Relaxed point defects in Hf3GeO8 (P-43m)

Each is one defect in a periodic cell, named by the atoms that it adds and removes. Nearby atoms may have rearranged, and its site needn't be the most stable one. Unless it was free, the lattice is the bulk crystal's, which may come from another functional.

One interstitial Li atom (Ge8Hf24LiO64, charge -1), loosely relaxed in r2SCAN:
97
Lattice="10.0725 0 0 0 10.0725 0 0 0 10.0725" pbc="T T T"
Li 3.003 0.028 0.031
Ge 10.07 0.005 0.002
Hf 7.567 2.519 0.045
Ge 5.051 5.036 0.001
Ge 10.064 5.042 0.004
Hf 2.536 7.493 0.066
O 1.151 0.987 0.982
O 4.016 3.945 1.001
O 9.034 4.006 1.042
O 1.04 6.063 1.044
O 6.073 6.109 1.023
O 9.006 9.046 1.027
O 6.306 1.184 1.182
O 3.793 8.853 1.222
O 3.535 1.459 1.461
O 8.698 1.512 1.51
O 1.512 3.526 1.515
O 6.552 3.595 1.523
O 3.532 6.428 1.537
O 8.561 6.547 1.508
O 6.513 8.61 1.46
O 1.434 8.528 1.553
Hf 7.568 0.047 2.516
Hf 0.026 2.535 2.534
Hf 5.056 2.477 2.475
Hf 7.546 5.058 2.53
Hf 10.046 7.544 2.528
Hf 4.988 7.585 2.486
Hf 2.51 5.012 2.552
Hf 2.529 10.009 2.598
O 1.511 1.515 3.525
O 3.537 3.499 3.5
O 8.576 3.534 3.533
O 1.493 6.536 3.543
O 6.53 6.563 3.512
O 8.561 8.564 3.525
O 6.551 1.523 3.593
O 3.533 8.535 3.647
O 4.014 1.001 3.949
O 9.033 1.043 4.003
O 1.041 4.009 4.008
O 6.091 4.009 4.009
O 3.972 6.052 4.019
O 9.022 6.07 4.002
O 1.043 9.037 4.019
O 6.073 9.054 3.959
Ge 5.051 -0.001 5.037
Ge 10.063 0.004 5.039
Hf 2.509 2.551 5.013
Ge 5.043 5.038 5.038
Ge 10.06 5.04 5.039
Hf 7.549 7.542 5.013
Hf 7.544 2.532 5.056
Hf 2.51 7.527 5.07
O 1.039 1.044 6.06
O 6.071 1.025 6.108
O 3.97 4.019 6.051
O 9.02 4.003 6.069
O 1.039 6.071 6.071
O 6.087 6.068 6.068
O 9.037 9.03 6.069
O 4.016 9.073 6.127
O 3.529 1.539 6.431
O 8.559 1.509 6.545
O 1.492 3.545 6.536
O 8.577 6.539 6.537
O 6.553 8.554 6.473
O 6.528 3.512 6.563
O 3.538 6.573 6.572
O 1.514 8.564 6.555
Hf 2.533 0.067 7.496
Hf 10.043 2.53 7.541
Hf 7.547 5.016 7.541
Hf 2.51 5.07 7.528
Hf 0.027 7.538 7.537
Hf 4.984 2.487 7.585
Hf 5.063 7.594 7.594
Hf 7.568 10.027 7.554
O 1.428 1.555 8.526
O 3.532 3.648 8.534
O 6.51 1.462 8.608
O 8.56 3.526 8.562
O 6.555 6.476 8.552
O 1.514 6.556 8.563
O 3.542 8.61 8.61
O 8.697 8.562 8.56
O 3.786 1.224 8.858
O 6.306 8.886 8.885
O 9.001 1.028 9.045
O 1.043 4.022 9.039
O 9.038 6.071 9.028
O 6.073 3.962 9.053
O 4.018 6.127 9.072
O 1.152 9.097 9.094
Hf 2.527 2.597 10.006
Hf 7.57 7.555 10.026
Ge 5.289 10.071 10.071

One interstitial Li atom (Ge8Hf24LiO64, charge -3), loosely relaxed in r2SCAN:
97
Lattice="10.0725 0 0 0 10.0725 0 0 0 10.0725" pbc="T T T"
Ge 5.226 0.006 0.039
Ge 10.053 0.009 0.011
Ge 5.062 5.03 0.03
Ge 10.067 5.043 0.002
Li 2.789 10.057 0.023
Hf 7.58 2.549 0.051
Hf 2.547 7.441 0.08
O 1.131 1.024 0.946
O 3.979 3.96 0.984
O 9.029 4.002 1.02
O 1.056 6.056 1.03
O 6.12 6.11 0.989
O 9.004 9.018 0.997
O 6.371 1.254 1.082
O 3.681 8.821 1.099
O 3.501 1.477 1.425
O 6.558 8.592 1.42
O 8.702 1.503 1.514
O 1.506 3.531 1.517
O 6.535 3.612 1.533
O 8.576 6.543 1.51
O 1.42 8.541 1.549
O 3.564 6.429 1.564
Hf 7.448 0.049 2.509
Hf 5.058 2.339 2.466
Hf 0.04 2.501 2.529
Hf 7.52 5.075 2.53
Hf 10.046 7.581 2.521
Hf 4.999 7.744 2.464
Hf 2.547 4.997 2.554
Hf 2.675 10.005 2.598
O 1.528 1.499 3.516
O 3.556 3.48 3.493
O 8.595 3.545 3.514
O 1.476 6.518 3.529
O 6.507 6.585 3.498
O 8.556 8.582 3.517
O 6.559 1.529 3.638
O 3.55 8.518 3.701
O 9.05 1.078 4.024
O 1.06 3.993 4.013
O 6.141 4.033 4.042
O 9.003 6.08 4.014
O 1.041 8.994 4.038
O 3.981 1.069 4.094
O 3.909 6.014 4.066
O 6.133 9.026 4.076
Hf 2.529 2.529 5.004
Ge 5.043 5.035 5.03
Ge 10.067 5.039 5.008
Hf 7.542 7.553 5.005
Ge 10.069 10.069 5.015
Ge 5.062 0.002 5.065
Hf 7.572 2.555 5.051
Hf 2.492 7.497 5.062
O 9.026 4.011 6.048
O 1.046 1.029 6.053
O 6.074 1.024 6.138
O 3.991 4.009 6.061
O 1.039 6.061 6.057
O 6.086 6.073 6.06
O 9.036 9.042 6.064
O 4.029 9.079 6.155
O 3.514 1.556 6.494
O 1.497 3.543 6.533
O 8.581 6.545 6.545
O 6.571 8.541 6.51
O 8.56 1.522 6.554
O 6.54 3.513 6.574
O 3.532 6.571 6.588
O 1.518 8.551 6.559
Hf 2.537 0.051 7.493
Hf 10.053 2.529 7.535
Hf 7.552 5.025 7.531
Hf 2.517 5.057 7.525
Hf 0.026 7.546 7.535
Hf 5 2.486 7.591
Hf 5.063 7.602 7.599
Hf 7.557 10.041 7.564
O 1.446 1.562 8.504
O 8.578 3.547 8.538
O 3.531 3.622 8.523
O 1.502 6.542 8.542
O 6.558 6.483 8.532
O 8.687 8.567 8.544
O 6.524 1.487 8.59
O 3.527 8.582 8.588
O 3.794 1.176 8.894
O 6.282 8.903 8.891
O 9.006 1.037 9.035
O 1.045 4.023 9.033
O 9.038 6.08 9.035
O 6.077 3.971 9.055
O 4.02 6.099 9.075
O 1.137 9.114 9.076
Hf 2.524 2.597 10.011
Hf 7.574 7.552 10.016

One interstitial Li atom (Ge8Hf24LiO64, charge -2, atomic moments summing to 0.8 μB), loosely relaxed in r2SCAN:
97
Lattice="10.0725 0 0 0 10.0725 0 0 0 10.0725" pbc="T T T"
Li 2.97 0.022 0.024
Ge 10.07 0.003 0.001
Hf 7.563 2.52 0.046
Ge 5.051 5.038 0
Ge 10.066 5.04 0.002
Hf 2.54 7.487 0.065
O 1.145 0.986 0.984
O 4.01 3.967 1.011
O 9.03 4.01 1.04
O 1.043 6.053 1.046
O 6.085 6.102 1.018
O 9 9.049 1.025
O 6.317 1.177 1.175
O 3.771 8.867 1.211
O 3.53 1.462 1.462
O 8.692 1.514 1.513
O 1.511 3.528 1.518
O 6.555 3.593 1.525
O 3.532 6.433 1.543
O 8.559 6.55 1.514
O 1.434 8.528 1.55
O 6.516 8.612 1.459
Hf 7.563 0.047 2.519
Hf 0.031 2.529 2.528
Hf 5.055 2.469 2.468
Hf 2.514 5.01 2.549
Hf 7.545 5.058 2.531
Hf 4.985 7.598 2.477
Hf 10.049 7.551 2.524
Hf 2.538 10.009 2.6
O 1.511 1.519 3.527
O 3.536 3.499 3.499
O 8.577 3.532 3.53
O 1.494 6.535 3.541
O 6.531 6.567 3.508
O 8.559 8.563 3.526
O 6.555 1.526 3.591
O 3.533 8.532 3.648
O 4.01 1.013 3.968
O 9.03 1.041 4.009
O 1.043 4.009 4.008
O 6.098 4.013 4.012
O 3.966 6.049 4.025
O 9.016 6.067 4.007
O 1.041 9.029 4.026
O 6.084 9.059 3.968
Ge 5.052 0 5.037
Ge 10.066 0.003 5.038
Hf 2.514 2.549 5.01
Ge 5.044 5.037 5.037
Ge 10.062 5.038 5.037
Hf 7.548 7.541 5.016
Hf 7.544 2.533 5.057
Hf 2.515 7.524 5.068
O 3.966 4.025 6.048
O 1.043 1.047 6.051
O 6.084 1.019 6.102
O 9.016 4.008 6.065
O 1.047 6.065 6.064
O 6.098 6.062 6.061
O 9.032 9.036 6.067
O 4.011 9.066 6.111
O 3.531 1.544 6.435
O 8.559 1.515 6.549
O 1.493 3.542 6.534
O 8.58 6.543 6.542
O 6.554 8.549 6.478
O 1.518 8.558 6.549
O 6.531 3.509 6.566
O 3.539 6.576 6.575
Hf 2.539 0.066 7.488
Hf 10.047 2.526 7.549
Hf 7.547 5.017 7.54
Hf 2.514 5.069 7.524
Hf 0.034 7.546 7.545
Hf 4.984 2.479 7.597
Hf 5.059 7.603 7.603
Hf 7.565 10.027 7.551
O 1.431 1.551 8.526
O 3.532 3.648 8.532
O 6.555 6.479 8.548
O 6.515 1.461 8.611
O 8.558 3.527 8.562
O 1.518 6.55 8.557
O 3.536 8.612 8.612
O 8.693 8.562 8.561
O 3.768 1.212 8.869
O 6.319 8.894 8.894
O 8.997 1.026 9.049
O 1.042 4.027 9.029
O 9.032 6.069 9.036
O 6.083 3.969 9.058
O 4.011 6.111 9.065
O 1.148 9.093 9.091
Hf 2.537 2.6 10.008
Hf 7.566 7.552 10.026
Ge 5.28 10.07 10.07

One interstitial Li atom (Ge16Hf48LiO128, charge +1), relaxed in r2SCAN:
193
Lattice="10.0725 10.0725 0 10.0725 0 -10.0725 0 10.0725 -10.0725" pbc="T T T"
O 11.107 11.105 -19.111
O 14.073 14.077 -19.111
O 16.148 16.149 -19.104
O 19.105 19.105 -19.104
Li 12.587 12.592 -17.628
O 8.564 8.565 -16.614
O 11.59 11.589 -16.625
O 13.591 13.592 -16.625
O 16.616 16.617 -16.614
O 11.12 9.045 -16.156
O 9.044 11.121 -16.156
O 16.136 14.061 -16.156
O 14.061 16.137 -16.156
O 14.076 11.107 -16.141
O 11.105 14.074 -16.142
O 19.106 16.148 -16.146
O 16.147 19.106 -16.147
Hf 7.554 7.554 -15.108
Ge 10.076 10.076 -15.112
Ge 15.104 15.105 -15.112
Hf 12.59 12.59 -15.024
O 11.11 6.075 -14.07
O 9.038 9.038 -14.074
O 14.068 9.033 -14.068
O 6.075 11.111 -14.07
O 11.12 11.12 -14.08
O 16.148 11.113 -14.068
O 9.032 14.068 -14.068
O 14.061 14.061 -14.08
O 19.106 14.071 -14.069
O 11.112 16.148 -14.069
O 16.143 16.143 -14.074
O 14.07 19.106 -14.069
O 8.56 6.548 -13.597
O 6.547 8.561 -13.597
O 11.578 8.565 -13.601
O 8.564 11.579 -13.6
O 13.604 11.576 -13.573
O 11.576 13.605 -13.573
O 16.616 13.603 -13.6
O 13.602 16.616 -13.6
Hf 7.554 5.036 -12.59
Hf 5.036 7.554 -12.591
Hf 10.072 7.555 -12.591
Hf 7.554 10.072 -12.59
Hf 12.59 10.064 -12.578
Hf 10.064 12.59 -12.578
Hf 15.117 12.591 -12.578
Hf 12.591 15.117 -12.578
O 8.564 3.53 -11.579
O 6.548 6.548 -11.584
O 11.578 6.544 -11.58
O 3.53 8.565 -11.58
O 8.561 8.561 -11.583
O 13.6 8.561 -11.583
O 6.544 11.579 -11.58
O 11.58 11.58 -11.583
O 16.62 11.581 -11.583
O 8.561 13.6 -11.583
O 13.601 13.601 -11.583
O 11.581 16.62 -11.584
O 11.12 3.988 -11.1
O 9.038 6.071 -11.106
O 14.068 6.076 -11.112
O 6.07 9.038 -11.107
O 11.11 9.034 -11.111
O 16.147 9.034 -11.11
O 3.988 11.12 -11.1
O 9.033 11.111 -11.111
O 14.069 11.112 -11.106
O 19.105 11.113 -11.112
O 6.076 14.068 -11.112
O 11.111 14.069 -11.106
O 16.147 14.071 -11.111
O 9.034 16.147 -11.11
O 14.07 16.148 -11.111
O 11.113 19.105 -11.112
Ge 10.076 5.032 -10.068
Hf 7.554 7.554 -10.072
Hf 12.59 7.567 -10.081
Ge 5.032 10.076 -10.068
Ge 10.074 10.074 -10.07
Ge 15.107 10.074 -10.071
Hf 7.566 12.59 -10.08
Hf 12.59 12.591 -10.07
Hf 17.614 12.591 -10.08
Ge 10.073 15.107 -10.071
Ge 15.106 15.107 -10.07
Hf 12.591 17.614 -10.081
O 9.044 3.989 -9.024
O 6.074 6.075 -9.034
O 11.12 6.064 -9.024
O 3.988 9.045 -9.024
O 9.033 9.034 -9.034
O 14.069 9.039 -9.033
O 6.064 11.12 -9.024
O 11.111 11.111 -9.033
O 16.142 11.112 -9.033
O 9.037 14.07 -9.033
O 14.069 14.07 -9.033
O 11.111 16.143 -9.033
O 8.537 1.504 -8.568
O 6.547 3.529 -8.565
O 11.589 3.519 -8.555
O 3.528 6.547 -8.564
O 8.564 6.544 -8.566
O 13.604 6.573 -8.568
O 1.503 8.537 -8.569
O 6.544 8.564 -8.566
O 11.58 8.562 -8.565
O 16.62 8.561 -8.564
O 3.52 11.59 -8.555
O 8.561 11.58 -8.564
O 13.596 11.585 -8.56
O 6.57 13.605 -8.568
O 11.584 13.597 -8.56
O 8.561 16.62 -8.564
Hf 5.034 2.518 -7.554
Hf 9.987 2.519 -7.553
Hf 7.541 5.045 -7.555
Hf 12.591 5.121 -7.555
Hf 5.044 7.542 -7.555
Hf 10.064 7.567 -7.555
Hf 15.117 7.567 -7.554
Hf 2.517 9.988 -7.555
Hf 7.567 10.064 -7.555
Hf 12.59 10.074 -7.554
Hf 17.614 10.064 -7.554
Hf 5.12 12.59 -7.553
Hf 10.074 12.591 -7.554
Hf 7.566 15.117 -7.554
Hf 12.59 15.107 -7.554
Hf 10.064 17.615 -7.554
O 6.547 1.508 -6.543
O 3.524 3.525 -6.548
O 8.536 3.533 -6.539
O 1.507 6.547 -6.543
O 6.547 6.548 -6.544
O 11.576 6.571 -6.54
O 3.532 8.538 -6.539
O 8.561 8.561 -6.544
O 13.601 8.562 -6.543
O 6.572 11.576 -6.539
O 11.584 11.584 -6.548
O 8.561 13.601 -6.543
O 6.07 3.997 -6.075
O 3.997 6.071 -6.075
O 9.032 6.076 -6.076
O 6.076 9.033 -6.076
O 11.111 9.038 -6.075
O 9.038 11.112 -6.075
O 14.07 11.111 -6.075
O 11.111 14.07 -6.075
Hf 2.518 2.518 -5.038
Hf 7.541 2.517 -5.028
Ge 0.002 5.034 -5.038
Ge 5.035 5.035 -5.037
Ge 10.069 5.039 -5.034
Hf 2.517 7.542 -5.028
Hf 7.554 7.554 -5.031
Hf 12.591 7.567 -5.028
Ge 5.039 10.07 -5.033
Ge 10.073 10.074 -5.037
Ge 15.106 10.074 -5.038
Hf 7.566 12.592 -5.028
O 3.996 3.997 -4.002
O 6.074 6.075 -3.998
O 9.034 9.034 -3.997
O 11.111 11.112 -4.002
O 3.528 1.508 -3.525
O 1.507 3.529 -3.525
O 6.547 3.528 -3.524
O 3.527 6.548 -3.524
O 8.562 6.547 -3.526
O 6.546 8.562 -3.526
O 11.58 8.561 -3.525
O 8.561 11.581 -3.524
Hf 5.044 2.517 -2.53
Hf 2.517 5.045 -2.53
Hf 7.554 5.041 -2.518
Hf 5.04 7.554 -2.518
Hf 10.068 7.554 -2.518
Hf 7.554 10.068 -2.518
Hf 12.591 10.064 -2.531
Hf 10.064 12.591 -2.53
O 1.503 1.504 -1.535
O 3.532 3.533 -1.535
O 6.546 6.547 -1.51
O 8.562 8.562 -1.51
Hf 2.518 2.518 -0.085
Ge 5.038 5.039 -0.002
Hf 7.554 7.554 -0.004
Ge 10.07 10.07 -0.002

One interstitial Li atom (Ge16Hf48LiO128, atomic moments summing to 0.9 μB), relaxed in r2SCAN:
193
Lattice="10.0725 10.0725 0 10.0725 0 -10.0725 0 10.0725 -10.0725" pbc="T T T"
O 11.16 11.068 -19.149
O 14.065 14.076 -19.122
O 16.146 16.166 -19.112
O 19.082 19.102 -19.102
Hf 7.552 10.071 -17.624
Hf 12.588 15.113 -17.615
Hf 17.628 15.115 -17.619
Hf 20.143 17.621 -17.621
Hf 12.598 10.043 -17.53
O 8.565 8.563 -16.618
O 11.571 11.59 -16.609
O 13.598 13.592 -16.625
O 16.617 16.622 -16.622
O 16.146 19.112 -16.166
O 11.115 9.038 -16.129
O 9.03 11.111 -16.145
O 14.065 11.096 -16.141
O 11.107 14.074 -16.143
O 16.149 14.073 -16.144
O 14.066 16.145 -16.145
O 19.108 16.146 -16.146
Ge 10.066 10.08 -15.099
Hf 7.552 12.591 -15.101
Hf 12.588 12.602 -15.104
Hf 17.628 12.598 -15.103
Ge 15.108 15.109 -15.109
Hf 12.588 17.616 -15.112
Hf 17.628 17.619 -15.115
O 11.113 6.073 -14.072
O 9.034 9.029 -14.071
O 6.075 11.106 -14.067
O 11.11 11.111 -14.063
O 16.145 11.105 -14.051
O 9.025 14.07 -14.069
O 14.066 14.072 -14.072
O 19.107 14.071 -14.071
O 11.106 16.144 -14.073
O 16.149 16.144 -14.073
O 14.065 19.122 -14.076
O 14.078 9.039 -14.048
O 8.568 6.542 -13.602
O 6.542 8.556 -13.64
O 11.588 8.561 -13.593
O 8.557 11.578 -13.594
O 13.595 11.587 -13.599
O 11.574 13.598 -13.597
O 16.617 13.595 -13.595
O 13.598 16.625 -13.592
Hf 10.07 2.524 -12.596
Hf 5.046 7.569 -12.576
Hf 10.083 7.552 -12.593
Hf 15.114 7.561 -12.584
Hf 7.551 10.044 -12.589
Hf 12.593 10.073 -12.585
Hf 5.02 12.578 -12.579
Hf 10.064 12.585 -12.585
Hf 15.106 12.588 -12.587
Hf 7.552 15.101 -12.591
Hf 12.588 15.105 -12.602
Hf 17.628 15.102 -12.598
O 8.565 3.527 -11.582
O 6.542 6.504 -11.589
O 11.588 6.552 -11.584
O 3.504 8.574 -11.571
O 8.603 8.555 -11.59
O 13.607 8.568 -11.576
O 6.516 11.552 -11.552
O 11.582 11.584 -11.584
O 16.618 11.582 -11.581
O 8.557 13.595 -11.578
O 13.595 13.599 -11.586
O 11.571 16.61 -11.59
O 6.172 8.939 -11.206
O 3.867 11.165 -11.166
O 11.114 4.016 -11.107
O 9.034 6.073 -11.116
O 14.078 6.097 -11.105
O 11.127 9.04 -11.105
O 16.156 9.035 -11.109
O 9.028 11.107 -11.106
O 14.075 11.112 -11.112
O 19.083 11.115 -11.115
O 6.075 14.067 -11.106
O 11.11 14.064 -11.11
O 16.145 14.051 -11.105
O 9.03 16.145 -11.11
O 14.065 16.141 -11.095
O 11.165 19.153 -11.065
Hf 7.552 2.521 -10.074
Hf 12.598 2.615 -10.101
Ge 5.043 5.023 -10.068
Ge 10.066 5.045 -10.064
Ge 15.115 5.049 -10.077
Hf 7.551 7.556 -10.101
Hf 12.593 7.561 -10.072
Li 2.63 10.076 -10.069
Ge 5.139 10.072 -10.073
Ge 10.077 10.073 -10.072
Ge 15.112 10.072 -10.073
Ge 20.097 10.072 -10.072
Hf 12.593 12.585 -10.073
Ge 10.066 15.1 -10.08
Hf 7.553 17.624 -10.071
Hf 7.551 12.589 -10.044
Hf 12.599 17.533 -10.043
O 9.03 4 -9.034
O 6.075 6.078 -9.038
O 11.11 6.082 -9.034
O 3.866 8.98 -8.981
O 9.029 9.038 -9.038
O 14.074 9.033 -9.033
O 11.126 11.106 -9.039
O 16.155 11.11 -9.035
O 14.078 14.048 -9.039
O 9.034 14.072 -9.028
O 11.115 16.131 -9.037
O 6.17 11.206 -8.939
O 8.585 1.501 -8.571
O 6.552 3.527 -8.559
O 11.57 3.536 -8.555
O 13.595 6.546 -8.558
O 8.557 6.55 -8.566
O 6.516 8.593 -8.593
O 11.582 8.561 -8.561
O 16.618 8.564 -8.563
O 3.501 11.57 -8.575
O 8.602 11.59 -8.554
O 13.606 11.577 -8.568
O 6.541 13.64 -8.556
O 11.587 13.594 -8.561
O 8.565 16.618 -8.562
O 3.537 6.491 -8.542
O 1.492 8.542 -8.54
Hf 7.552 5.044 -7.554
Hf 5.021 7.566 -7.567
Hf 10.064 7.561 -7.56
Hf 15.107 7.558 -7.557
Hf 7.551 10.101 -7.556
Hf 12.593 10.072 -7.56
Hf 5.045 12.576 -7.569
Hf 10.082 12.593 -7.552
Hf 15.113 12.585 -7.56
Hf 10.07 2.524 -7.548
Hf 2.516 5.019 -7.537
O 3.533 3.52 -6.552
O 6.538 6.557 -6.556
O 11.588 11.584 -6.551
O 6.552 1.513 -6.546
O 8.566 3.525 -6.547
O 1.507 6.541 -6.54
O 11.574 6.548 -6.547
O 3.537 8.543 -6.49
O 8.557 8.567 -6.55
O 13.595 8.558 -6.545
O 6.542 11.589 -6.504
O 8.568 13.603 -6.542
O 6.08 3.999 -6.073
O 3.991 6.066 -6.065
O 9.025 6.075 -6.075
O 6.075 9.039 -6.077
O 11.11 9.035 -6.08
O 9.034 11.116 -6.072
O 14.078 11.106 -6.097
O 11.113 14.072 -6.073
Hf 2.516 2.536 -5.053
Ge 5.043 0.004 -5.049
Ge -0.002 5.036 -5.036
Ge 5.042 5.036 -5.036
Ge 10.063 5.036 -5.036
Hf 2.516 7.537 -5.019
Hf 7.552 7.554 -5.044
Ge 5.043 10.068 -5.023
Ge 10.066 10.065 -5.045
O 3.991 4.007 -4.006
O 6.08 6.074 -3.999
O 9.029 9.035 -4
O 11.114 11.108 -4.014
O 3.537 1.53 -3.582
O 1.506 3.532 -3.532
O 6.537 3.516 -3.516
O 8.566 6.547 -3.525
O 3.533 6.553 -3.519
O 6.552 8.56 -3.526
O 11.571 8.555 -3.535
O 8.565 11.582 -3.526
Hf 12.599 10.102 -2.613
Hf 2.516 5.054 -2.535
Hf 10.07 7.548 -2.525
Hf 7.553 10.074 -2.521
O 1.492 1.532 -1.53
O 3.537 3.582 -1.53
O 6.553 6.546 -1.513
O 8.587 8.572 -1.5
